Relaxed structures from a DFT study of interstitial H in amorphous InGaZnO4 of low density (5.53 g/cm³)

They can include metastable forms and reference structures, such as a clean host or a free molecule. Learned potentials proposed many of the starting structures, and made any amorphous part.

A periodic cell (Ga24HIn24O96Zn24, charge +1), relaxed in r2SCAN:
169
Lattice="13.1285 0 0 0 13.1285 0 0 0 13.1285" pbc="T T T"
Ga 11.553 0.338 0.032
O 1.657 11.949 0.034
O 7.715 0.176 0.149
Zn 6.19 3.584 0.129
O 1.352 7.531 0.304
Zn 0.035 10.739 0.301
O 11.231 11.589 0.385
In 5.644 9.925 0.527
Zn 1.456 0.703 0.636
O 0.429 4.074 0.699
O 2.941 5.252 0.705
Ga 6.04 0.419 0.768
In 10.033 6.51 0.782
O 6.083 7.989 0.76
O 3.514 9.7 0.85
Zn 9.861 10.016 0.782
O 10.805 8.459 1.036
O 5.865 5.216 1.145
O 5.277 11.893 1.1
O 12.815 1.015 1.197
Zn 9.354 2.878 1.239
O 8.036 10.588 1.182
O 10.629 4.466 1.304
Zn 0.402 6.021 1.264
Ga 2.109 8.672 1.499
In 3.254 11.647 1.531
Zn 4.005 1.976 1.776
Zn 12.937 2.653 2.021
Ga 4.213 5.125 2.036
O 0.604 9.837 1.959
O 2.77 0.469 2.112
Zn 12.175 8.581 2.304
O 5.815 1.249 2.396
O 8.758 6.509 2.379
In 6.692 6.94 2.472
O 12.966 6.865 2.844
O 3.866 3.527 2.877
O 9.621 2.628 3.09
O 4.637 6.5 3.195
In 7.78 10.766 3.242
O 2.445 8.338 3.253
Zn 10.825 4.168 3.41
O 12.701 3.625 3.526
O 7.217 8.809 3.506
O 3.049 11.251 3.649
O 5.936 11.59 3.848
Zn 1.472 10.054 3.905
Zn 2.399 0.147 4.02
Ga 5.986 0.332 3.959
O 11.075 8.219 4.147
In 9.33 6.942 4.313
Ga 3.673 7.575 4.329
O 7.721 0.425 4.527
Ga 8.848 1.908 4.543
O 7.175 6.374 4.525
O 9.345 11.026 4.533
O 1.807 1.86 4.631
Ga 12.738 7.383 4.582
Ga 4.503 10.782 4.717
H 0.083 12.436 4.839
O 4.442 0.884 4.876
In 3.614 3.024 4.924
O 10.418 5.288 4.918
Ga 0.601 3.199 4.978
O 4.711 8.974 5.009
O 0.983 12.105 4.973
O 0.513 8.918 5.071
Zn 10.291 9.565 5.327
O 2.001 4.343 5.423
Ga 6.962 4.809 5.355
O 7.921 3.202 5.484
In 6.743 8.557 5.527
O 10.003 1.046 5.72
O 5.229 4.283 5.656
Zn 9.015 12.492 5.726
O 13.062 6.271 6.006
O 3.149 6.886 6.002
O 8.818 8.191 5.995
O 12.493 3.249 6.321
Ga 1.684 5.809 6.426
O 4.367 11.573 6.362
O 7.013 10.467 6.603
Ga 4.227 0.415 6.701
In 11.412 5.041 6.764
Zn 0.294 9.47 6.826
O 11.413 9.903 6.846
Ga 1.175 12.404 6.89
In 11.465 1.626 7.039
O 3.969 2.401 7.125
O 7.667 5.208 7.054
O 12.557 12.941 7.067
Ga 8.264 3.475 7.359
Ga 5.205 3.737 7.427
O 6.287 7.751 7.433
O 2.545 0.288 7.474
O 1.433 10.768 7.623
O 10.042 3.404 7.67
In 4.393 7.061 7.739
Ga 5.739 11.383 7.695
O 9.322 11.947 7.696
O 10.545 6.72 7.842
In 8.313 7.015 7.808
Zn 11.314 11.68 7.778
O 5.627 0.123 7.896
Ga 8.339 10.331 7.892
O 6.696 2.931 8.149
O 1.653 5.748 8.294
O 4.591 5.111 8.481
In 11.15 8.672 8.544
Zn 2.742 1.899 8.64
O 0.156 8.543 8.626
Zn 2.942 10.242 8.719
O 3.059 8.241 8.77
O 9.019 8.887 8.802
O 1.006 2.55 8.857
O 11.958 4.823 8.946
O 11.387 1.255 9.101
Ga 1.482 7.388 9.159
O 4.75 10.713 9.166
O 7.219 11.044 9.186
Zn 6.008 1.542 9.259
O 11.641 10.664 9.433
Zn 8.405 12.643 9.395
In 10.731 3.094 9.747
In 0.743 4.389 9.735
Ga 10.676 5.996 9.688
O 8.757 6.141 9.719
Zn 0.327 10.113 9.958
O 4.287 2.411 10.123
Zn 6.035 9.53 10.06
In 0.06 1.214 10.232
O 8.723 2.775 10.234
O 2.041 10.666 10.435
O 6.955 0.408 10.462
In 4.322 4.617 10.483
O 11.066 7.634 10.536
Zn 5.515 12.128 10.578
O 2.018 0.694 10.741
O 6.746 7.972 10.742
O 0.867 6.856 10.825
In 8.811 8.04 10.978
O 12.617 3.096 11.1
O 9.403 12.576 11.093
O 2.292 4.407 11.2
O 10.43 4.736 11.158
In 8.296 4.629 11.266
O 4.171 6.555 11.324
In 11.058 11.198 11.329
Ga 2.359 12.123 11.406
O 6.188 4.663 11.485
O 12.398 12.92 11.573
Ga 3.733 1.481 11.666
O 4.102 12.769 11.721
In 8.548 1.415 11.8
Ga 12.595 7.706 11.825
O 6.204 10.652 11.775
O 12.697 9.582 11.858
O 9.398 9.877 11.874
Zn 2.51 6.677 12.162
In 6.042 6.681 12.293
In 8.028 11.473 12.313
O 8.459 6.503 12.468
In 11.736 4.104 12.687
O 12.032 6.317 12.938
O 10.408 1.763 12.957
O 5.171 1.885 13.028
O 8.064 3.206 12.98
Ga 2.06 3.896 12.971
O 2.596 2.151 13.063

A periodic cell (Ga24HIn24O96Zn24, charge +1), relaxed in HSE06:
169
Lattice="13.1285 0 0 0 13.1285 0 0 0 13.1285" pbc="T T T"
Ga 11.553 0.326 0.04
O 1.674 11.946 0.029
O 7.675 0.161 0.117
Zn 6.206 3.586 0.132
O 1.39 7.513 0.322
Zn 0.05 10.734 0.296
O 11.255 11.577 0.377
In 5.591 9.91 0.488
Zn 1.458 0.698 0.629
O 0.435 4.1 0.682
O 2.969 5.225 0.707
Ga 6.019 0.401 0.765
In 10.019 6.513 0.798
O 6.092 8 0.758
O 3.497 9.707 0.848
Zn 9.895 10.024 0.784
O 10.787 8.443 1.072
O 5.258 11.87 1.087
O 12.817 1.023 1.184
Zn 9.385 2.864 1.223
O 5.877 5.223 1.154
O 8.083 10.608 1.201
O 10.644 4.47 1.272
Zn 0.417 6.04 1.273
Ga 2.112 8.667 1.51
In 3.249 11.646 1.542
Zn 4.019 1.972 1.797
Zn 12.933 2.681 1.981
Ga 4.23 5.119 2.043
O 0.606 9.825 1.955
O 2.772 0.465 2.106
Zn 12.175 8.568 2.315
O 5.817 1.215 2.397
O 8.753 6.516 2.391
In 6.692 6.947 2.475
O 3.894 3.526 2.896
O 12.982 6.866 2.862
O 9.602 2.645 3.092
O 4.638 6.506 3.189
In 7.776 10.74 3.237
O 2.462 8.348 3.26
Zn 10.828 4.149 3.429
O 12.695 3.591 3.527
O 7.198 8.802 3.518
O 3.053 11.249 3.648
Zn 1.47 10.045 3.902
O 5.951 11.587 3.852
Zn 2.391 0.156 4.014
Ga 5.994 0.327 3.97
O 11.065 8.196 4.161
In 9.324 6.921 4.324
Ga 3.683 7.577 4.332
Ga 8.847 1.919 4.549
O 7.174 6.361 4.518
O 9.327 11.017 4.53
O 7.715 0.449 4.553
O 1.821 1.871 4.633
Ga 12.731 7.38 4.593
Ga 4.511 10.781 4.71
H 0.08 12.443 4.832
O 4.456 0.892 4.884
In 3.616 3.026 4.934
O 10.427 5.289 4.928
Ga 0.602 3.195 4.975
O 4.714 8.976 5.012
O 0.978 12.119 4.965
O 0.503 8.916 5.071
Zn 10.28 9.554 5.322
O 1.998 4.336 5.429
Ga 6.955 4.811 5.361
O 7.927 3.216 5.488
In 6.74 8.549 5.534
O 10.012 1.057 5.715
O 5.23 4.276 5.667
Zn 9.022 12.501 5.711
O 13.063 6.26 6.004
O 3.153 6.874 5.998
O 8.804 8.171 5.99
O 12.491 3.242 6.318
O 4.378 11.578 6.349
Ga 1.683 5.804 6.421
O 6.999 10.443 6.622
Ga 4.225 0.411 6.698
In 11.417 5.036 6.767
Zn 0.281 9.483 6.825
O 11.398 9.893 6.851
Ga 1.165 12.405 6.883
In 11.47 1.624 7.034
O 3.975 2.403 7.132
O 7.671 5.216 7.052
O 12.545 12.934 7.056
O 2.534 0.298 7.443
Ga 8.266 3.489 7.354
Ga 5.203 3.741 7.436
O 6.276 7.723 7.421
O 1.439 10.773 7.605
O 10.04 3.411 7.675
In 4.387 7.051 7.732
Ga 5.727 11.377 7.694
O 9.312 11.941 7.692
O 10.544 6.719 7.84
In 8.31 7.016 7.809
Zn 11.306 11.67 7.78
O 5.604 0.114 7.908
Ga 8.331 10.335 7.898
O 6.701 2.943 8.145
O 1.636 5.75 8.288
O 4.585 5.113 8.489
In 11.141 8.671 8.54
Zn 2.735 1.894 8.627
O 0.145 8.546 8.624
Zn 2.936 10.228 8.725
O 3.052 8.222 8.756
O 9.014 8.884 8.791
O 1.012 2.554 8.886
O 11.961 4.829 8.945
O 11.415 1.288 9.092
Ga 1.47 7.388 9.145
Zn 6.001 1.554 9.249
O 4.753 10.697 9.158
O 7.214 11.045 9.188
O 11.628 10.658 9.442
Zn 8.399 12.637 9.402
In 10.734 3.104 9.742
In 0.745 4.389 9.725
Ga 10.665 6 9.671
O 8.752 6.149 9.718
Zn 0.316 10.105 9.968
O 4.287 2.433 10.142
Zn 6.049 9.536 10.068
In 0.057 1.234 10.257
O 8.747 2.775 10.259
O 6.961 0.427 10.444
O 2.03 10.679 10.427
In 4.334 4.631 10.491
O 11.061 7.634 10.519
Zn 5.534 12.135 10.569
O 2.003 0.69 10.743
O 0.87 6.885 10.821
O 6.761 7.985 10.775
In 8.817 8.034 10.983
O 12.608 3.118 11.106
O 10.431 4.748 11.14
O 9.384 12.552 11.103
O 2.289 4.443 11.195
In 8.306 4.624 11.274
O 4.194 6.552 11.339
In 11.048 11.206 11.326
Ga 2.365 12.128 11.399
O 6.201 4.676 11.489
O 12.376 12.931 11.565
Ga 3.731 1.488 11.669
O 4.104 12.782 11.69
In 8.542 1.402 11.804
Ga 12.582 7.711 11.796
O 6.21 10.66 11.781
O 12.693 9.577 11.856
O 9.405 9.869 11.877
Zn 2.514 6.672 12.148
In 6.056 6.682 12.301
In 8.034 11.452 12.341
O 8.482 6.499 12.466
In 11.762 4.192 12.658
O 12.03 6.352 12.936
O 10.362 1.693 12.982
O 2.577 2.155 13.04
O 8.07 3.2 12.972
Ga 2.068 3.902 12.961
O 5.151 1.887 13.056

A periodic cell (Ga24HIn24O96Zn24, net moment 1 μB), relaxed in r2SCAN:
169
Lattice="13.1285 0 0 0 13.1285 0 0 0 13.1285" pbc="T T T"
O 2.569 2.133 0.012
O 7.625 0.175 0.136
O 1.558 12.027 0.081
Zn 6.173 3.593 0.153
O 1.353 7.539 0.334
Zn 13.115 10.729 0.331
O 11.173 11.562 0.355
In 5.484 9.956 0.491
O 0.456 4.229 0.619
O 3.069 5.238 0.624
Ga 5.944 0.437 0.74
Zn 1.266 0.836 0.729
In 10.012 6.545 0.717
O 6.014 8.036 0.734
O 3.388 9.742 0.813
Zn 9.822 10.018 0.791
O 10.8 8.483 1.023
O 5.149 11.924 1.088
O 12.592 1.006 1.227
Zn 9.441 2.881 1.24
O 5.905 5.244 1.165
Zn 0.384 6.08 1.209
O 8.029 10.625 1.191
O 10.63 4.518 1.33
Ga 2.079 8.681 1.563
In 3.133 11.705 1.583
Zn 3.859 1.942 1.861
Ga 4.238 5.136 2.043
O 0.516 9.779 2.001
O 2.53 0.489 2.238
O 8.759 6.611 2.328
O 5.702 1.243 2.376
In 6.684 6.992 2.443
Zn 12.095 8.563 2.365
Zn 11.909 1.741 2.868
O 9.968 2.123 2.92
O 3.855 3.548 2.889
O 12.663 6.562 2.88
Zn 11.485 4.788 3.161
O 4.657 6.517 3.2
In 7.756 10.806 3.243
O 2.273 8.069 3.254
O 12.732 3.357 3.456
O 7.191 8.842 3.498
O 3.068 10.934 3.517
H 12.818 0.556 3.78
O 5.926 11.637 3.847
Zn 1.487 0.304 3.876
Ga 6.033 0.382 3.96
Zn 1.366 10.135 3.991
O 11.087 8.253 4.136
In 9.336 6.931 4.28
Ga 3.638 7.569 4.325
O 7.815 0.417 4.416
Ga 9.004 1.858 4.446
O 7.207 6.359 4.474
O 9.33 11.017 4.538
Ga 12.712 7.341 4.595
Ga 4.479 10.778 4.665
O 1.85 1.873 4.843
O 10.587 5.364 4.808
In 3.658 3.015 4.938
O 1.029 11.941 4.936
O 4.684 1.067 4.99
Ga 0.637 3.238 4.959
O 4.696 8.96 4.994
O 0.516 8.845 5.08
O 8.071 3.216 5.311
O 2.027 4.411 5.34
Ga 7.003 4.782 5.282
Zn 10.276 9.57 5.334
In 6.73 8.547 5.509
O 5.288 4.27 5.643
O 10.077 1.04 5.725
Zn 9.065 12.5 5.716
O 13.077 6.258 6.029
O 3.167 6.891 6.031
O 8.82 8.17 5.962
O 12.529 3.28 6.315
O 4.372 11.589 6.303
Ga 1.707 5.809 6.438
O 6.994 10.444 6.609
Ga 4.219 0.425 6.669
In 11.409 5.029 6.751
Zn 0.299 9.445 6.827
O 11.42 9.889 6.839
Ga 1.2 12.364 6.763
In 11.559 1.627 7.049
O 7.749 5.165 6.966
O 3.943 2.456 7.172
Ga 8.313 3.42 7.242
O 12.629 12.95 7.192
O 2.548 0.258 7.446
Ga 5.239 3.739 7.418
O 6.306 7.702 7.401
O 10.07 3.392 7.648
O 1.438 10.748 7.596
Ga 5.706 11.381 7.662
O 9.324 11.935 7.689
O 10.543 6.698 7.83
In 8.323 6.98 7.777
In 4.402 7.066 7.766
Zn 11.337 11.676 7.762
O 5.583 0.106 7.917
Ga 8.323 10.331 7.892
O 6.747 2.86 8.025
O 1.669 5.725 8.311
O 4.677 5.119 8.495
In 11.146 8.653 8.527
Zn 2.69 1.881 8.591
O 0.158 8.527 8.639
Zn 2.914 10.259 8.733
O 0.948 2.521 8.819
O 3.056 8.243 8.79
O 9.008 8.867 8.771
O 11.949 4.814 8.963
O 11.321 1.25 9.101
O 4.733 10.712 9.142
Zn 5.986 1.557 9.228
Ga 1.488 7.37 9.177
O 7.215 11.037 9.193
O 11.615 10.636 9.422
Zn 8.395 12.637 9.403
In 0.732 4.347 9.748
Ga 10.67 5.977 9.705
O 8.752 6.124 9.708
In 10.697 3.087 9.774
Zn 0.311 10.121 9.957
O 4.285 2.405 10.119
Zn 6.016 9.552 10.058
In 0.014 1.177 10.193
O 8.68 2.796 10.254
O 6.935 0.42 10.439
O 2.006 10.726 10.443
In 4.313 4.602 10.483
O 11.049 7.636 10.513
Zn 5.466 12.161 10.549
O 6.707 7.972 10.712
O 1.969 0.739 10.779
O 0.873 6.857 10.848
In 8.772 8.04 10.931
O 12.587 3.056 11.088
O 9.365 12.56 11.117
O 2.3 4.337 11.182
O 10.432 4.731 11.204
In 8.29 4.634 11.299
O 4.149 6.562 11.288
In 11.011 11.151 11.314
O 6.178 4.668 11.502
Ga 2.29 12.168 11.459
O 12.356 12.88 11.535
Ga 3.689 1.505 11.675
O 4.058 12.787 11.71
In 8.474 1.425 11.811
Ga 12.574 7.714 11.802
O 6.139 10.674 11.768
O 12.682 9.585 11.855
O 9.341 9.854 11.864
Zn 2.519 6.679 12.198
In 6.01 6.694 12.284
In 7.977 11.462 12.324
O 8.416 6.527 12.445
In 11.786 4.059 12.734
O 10.367 1.768 12.864
O 11.978 6.361 12.914
O 5.146 1.917 12.986
O 8.066 3.223 13.049
Ga 2.062 3.904 12.993
Ga 11.467 0.307 13.088

A periodic cell (Ga24HIn24O96Zn24, net moment 1 μB), relaxed in HSE06:
169
Lattice="13.1285 0 0 0 13.1285 0 0 0 13.1285" pbc="T T T"
Ga 11.491 0.296 0.028
O 7.661 0.191 0.114
Zn 6.179 3.612 0.133
O 1.557 12.032 0.097
O 1.455 7.509 0.344
Zn 13.11 10.74 0.316
O 11.158 11.551 0.342
In 5.622 9.955 0.545
O 0.442 4.273 0.592
O 3.117 5.175 0.587
In 9.976 6.57 0.716
O 6.02 7.997 0.718
Zn 9.802 10.037 0.742
Ga 6.011 0.448 0.781
Zn 1.275 0.845 0.86
O 3.491 9.767 0.877
O 10.728 8.487 1.077
O 5.238 11.928 1.107
Zn 9.388 2.966 1.214
O 5.918 5.202 1.221
Zn 0.388 6.122 1.186
O 7.958 10.594 1.155
O 10.648 4.55 1.31
O 12.591 0.841 1.4
Ga 2.133 8.702 1.508
In 3.214 11.729 1.494
Zn 3.994 1.994 1.805
Ga 4.236 5.11 2.039
O 0.538 9.761 1.958
O 2.728 0.517 2.154
O 8.739 6.581 2.334
Zn 12.088 8.567 2.345
O 5.829 1.263 2.417
In 6.667 6.947 2.428
Zn 11.723 1.961 2.648
O 9.818 2.162 2.897
O 3.855 3.536 2.91
O 12.714 6.612 2.886
Zn 11.54 4.866 3.158
O 4.611 6.519 3.175
In 7.748 10.746 3.219
O 2.377 8.287 3.26
O 12.7 3.352 3.441
O 7.137 8.815 3.483
O 3.028 11.254 3.62
Zn 1.45 10.044 3.886
O 5.946 11.618 3.861
Zn 2.382 0.129 4.048
Ga 6.013 0.357 3.982
O 11.062 8.254 4.126
In 9.312 6.92 4.273
Ga 3.653 7.574 4.324
Ga 8.957 1.88 4.472
O 7.178 6.346 4.465
O 9.306 11.038 4.499
O 7.729 0.484 4.585
Ga 12.678 7.382 4.611
Ga 4.492 10.803 4.691
O 1.839 1.799 4.781
O 10.6 5.395 4.798
O 4.472 0.903 4.893
In 3.606 3.013 4.938
Ga 0.609 3.144 4.921
H 0.055 12.357 4.891
O 4.674 8.991 4.982
O 0.964 12.057 5
O 0.489 8.898 5.054
O 8.072 3.253 5.34
O 1.973 4.349 5.342
Ga 6.974 4.784 5.287
Zn 10.242 9.576 5.308
In 6.706 8.546 5.5
O 10.117 1.026 5.645
O 5.274 4.208 5.629
Zn 9.016 12.514 5.708
O 8.79 8.168 5.932
O 13.072 6.274 6.009
O 3.159 6.853 5.995
O 12.514 3.256 6.289
O 4.352 11.582 6.339
Ga 1.687 5.782 6.403
O 6.962 10.428 6.609
Ga 4.221 0.426 6.7
In 11.416 5.027 6.724
Zn 0.285 9.477 6.813
O 11.396 9.903 6.815
Ga 1.172 12.401 6.914
In 11.507 1.641 7.036
O 7.697 5.179 6.978
O 3.96 2.409 7.149
O 12.556 12.936 7.074
Ga 8.294 3.453 7.261
Ga 5.228 3.721 7.413
O 6.27 7.679 7.365
O 2.553 0.268 7.485
O 10.055 3.392 7.635
In 4.378 7.04 7.749
O 1.406 10.765 7.652
Ga 5.704 11.385 7.688
O 9.288 11.948 7.663
O 10.526 6.701 7.794
In 8.298 6.993 7.757
Zn 11.285 11.678 7.762
O 5.622 0.121 7.878
Ga 8.308 10.335 7.87
O 6.737 2.878 8.051
O 1.643 5.737 8.275
O 4.626 5.091 8.473
In 11.125 8.662 8.488
O 0.129 8.532 8.604
Zn 2.72 1.864 8.67
O 3.035 8.236 8.742
O 9 8.872 8.737
O 0.976 2.532 8.841
Zn 2.911 10.243 8.782
O 11.943 4.823 8.927
O 11.372 1.28 9.085
Ga 1.461 7.38 9.134
Zn 5.992 1.553 9.239
O 4.72 10.759 9.175
O 7.205 11.037 9.168
O 11.599 10.652 9.412
Zn 8.348 12.649 9.389
Ga 10.647 5.987 9.649
In 10.714 3.105 9.748
In 0.73 4.36 9.704
O 8.736 6.131 9.675
Zn 0.293 10.119 9.934
Zn 6.02 9.586 10.074
In 0.019 1.228 10.242
O 4.271 2.4 10.157
O 8.717 2.788 10.255
O 6.903 0.413 10.464
In 4.31 4.61 10.477
O 11.03 7.642 10.461
O 1.985 10.704 10.477
Zn 5.424 12.17 10.618
O 1.976 0.695 10.684
O 6.726 7.997 10.691
O 0.86 6.912 10.819
In 8.78 8.054 10.909
O 12.576 3.105 11.079
O 9.362 12.581 11.079
O 2.279 4.417 11.157
O 10.426 4.757 11.16
O 4.17 6.572 11.243
In 8.287 4.643 11.26
In 11.011 11.196 11.297
O 6.176 4.691 11.494
Ga 2.251 12.167 11.465
O 12.355 12.923 11.572
Ga 3.651 1.494 11.701
Ga 12.531 7.735 11.727
In 8.542 1.429 11.811
O 12.653 9.595 11.839
O 9.342 9.881 11.831
O 6.15 10.685 11.784
O 4.009 12.786 11.778
Zn 2.521 6.648 12.129
In 6.015 6.725 12.228
In 7.982 11.489 12.288
O 8.431 6.537 12.41
In 11.789 4.174 12.688
O 10.388 1.75 12.94
O 11.968 6.427 12.903
O 2.456 2.13 13.046
O 8.06 3.236 12.987
Ga 2.036 3.912 12.957
O 5.09 1.92 13.087

A periodic cell (Ga24HIn24O96Zn24, charge -1), relaxed in r2SCAN:
169
Lattice="13.1285 0 0 0 13.1285 0 0 0 13.1285" pbc="T T T"
O 7.557 0.159 0.127
O 2.667 2.143 0.096
Zn 6.158 3.599 0.139
O 1.544 12.043 0.101
O 1.294 7.567 0.32
Zn 0.012 10.715 0.332
In 5.334 9.942 0.413
O 11.242 11.606 0.356
O 0.491 4.25 0.595
O 3.081 5.272 0.647
Ga 5.853 0.431 0.676
Zn 1.256 0.863 0.725
In 10.044 6.545 0.706
O 6.008 8.072 0.724
O 3.285 9.73 0.77
Zn 9.923 10.056 0.833
O 12.591 1.285 1.014
O 10.862 8.489 0.995
O 5.076 11.905 1.065
Zn 9.436 2.863 1.226
O 5.914 5.258 1.152
Zn 0.383 6.072 1.228
O 10.619 4.512 1.323
O 8.18 10.697 1.257
Ga 2.044 8.655 1.617
In 3.07 11.695 1.637
Zn 3.717 1.907 2.003
Ga 4.256 5.154 2.063
O 0.519 9.791 2.056
O 2.414 0.448 2.302
O 5.579 1.215 2.325
O 8.793 6.685 2.321
In 6.709 7.032 2.437
Zn 12.101 8.554 2.385
Zn 11.953 1.721 2.847
O 9.974 2.141 2.912
O 3.851 3.57 2.918
O 12.637 6.572 2.88
Zn 11.462 4.77 3.167
O 4.729 6.508 3.231
O 2.252 7.766 3.17
In 7.751 10.844 3.264
O 12.751 3.399 3.409
O 7.182 8.875 3.501
O 3.094 10.707 3.451
H 12.612 0.437 3.657
O 5.889 11.634 3.838
Zn 1.182 0.354 3.897
Ga 5.996 0.381 3.916
Zn 1.287 10.268 4.051
O 11.134 8.272 4.172
O 7.794 0.408 4.331
In 9.373 6.947 4.285
Ga 3.626 7.54 4.315
Ga 8.987 1.855 4.41
O 7.247 6.375 4.468
Ga 12.782 7.351 4.587
O 9.325 11.02 4.574
Ga 4.456 10.739 4.658
O 1.818 1.88 4.837
O 10.567 5.349 4.816
Ga 0.618 3.259 4.921
O 4.682 1.075 4.982
In 3.626 3.017 4.965
O 4.688 8.921 5.012
O 1.185 11.936 5.028
O 0.635 8.818 5.093
O 8.052 3.218 5.282
O 2.014 4.418 5.349
Ga 7.004 4.798 5.268
Zn 10.29 9.58 5.356
In 6.735 8.531 5.503
O 5.287 4.295 5.634
Zn 9.057 12.511 5.723
O 9.986 1.074 5.774
O 13.081 6.266 6.038
O 3.17 6.877 6.039
O 8.833 8.18 5.969
O 12.513 3.284 6.293
O 4.353 11.565 6.293
Ga 1.705 5.804 6.457
Ga 4.212 0.408 6.649
O 6.995 10.438 6.594
In 11.412 5.032 6.755
Zn 0.349 9.444 6.83
O 11.464 9.878 6.839
Ga 1.23 12.362 6.806
In 11.547 1.63 7.028
O 7.756 5.166 6.955
O 3.953 2.473 7.149
Ga 8.321 3.413 7.209
O 12.633 12.964 7.181
Ga 5.253 3.754 7.404
O 6.322 7.701 7.407
O 2.583 0.25 7.512
Ga 5.707 11.373 7.643
O 10.068 3.408 7.651
O 9.34 11.914 7.69
O 10.553 6.694 7.84
In 8.341 6.971 7.784
In 4.41 7.074 7.754
O 1.36 10.775 7.756
Zn 11.362 11.67 7.756
O 5.604 0.1 7.867
Ga 8.333 10.315 7.873
O 6.754 2.858 7.998
O 1.684 5.716 8.33
O 4.693 5.13 8.492
In 11.168 8.644 8.536
Zn 2.729 1.918 8.593
O 0.173 8.504 8.638
O 0.979 2.535 8.829
O 3.066 8.244 8.797
O 9.023 8.863 8.77
Zn 2.923 10.262 8.782
O 11.96 4.811 8.973
O 11.327 1.266 9.082
O 4.749 10.712 9.137
Zn 5.989 1.549 9.19
Ga 1.502 7.362 9.194
O 7.223 11.018 9.175
O 11.615 10.629 9.419
Zn 8.42 12.599 9.417
Ga 10.691 5.971 9.732
O 8.77 6.123 9.721
In 10.684 3.081 9.784
In 0.736 4.352 9.784
Zn 0.34 10.173 9.89
Zn 6.053 9.553 10.044
O 4.277 2.401 10.069
In 0.028 1.184 10.169
O 8.662 2.797 10.255
O 6.942 0.411 10.393
In 4.319 4.612 10.478
O 11.068 7.634 10.527
O 2.027 10.724 10.5
Zn 5.489 12.16 10.543
O 6.724 7.973 10.716
O 1.956 0.777 10.881
O 0.89 6.829 10.858
In 8.795 8.039 10.943
O 12.587 3.045 11.083
O 9.35 12.529 11.141
O 2.334 4.285 11.198
O 10.444 4.713 11.222
In 8.302 4.63 11.314
O 4.144 6.57 11.31
In 11.024 11.138 11.321
O 6.183 4.686 11.486
Ga 2.296 12.184 11.492
O 12.347 12.875 11.469
Ga 3.71 1.523 11.664
O 4.074 12.793 11.688
In 8.41 1.415 11.805
Ga 12.616 7.719 11.846
O 6.152 10.67 11.768
O 12.7 9.594 11.85
O 9.362 9.841 11.894
Zn 2.522 6.702 12.238
In 6.019 6.697 12.291
In 7.992 11.432 12.393
O 8.421 6.528 12.457
O 10.303 1.755 12.809
O 5.243 1.917 12.821
In 11.803 3.986 12.77
O 11.984 6.339 12.909
Ga 11.493 0.357 13.024
Ga 2.111 3.902 13.024
O 8.053 3.231 13.053
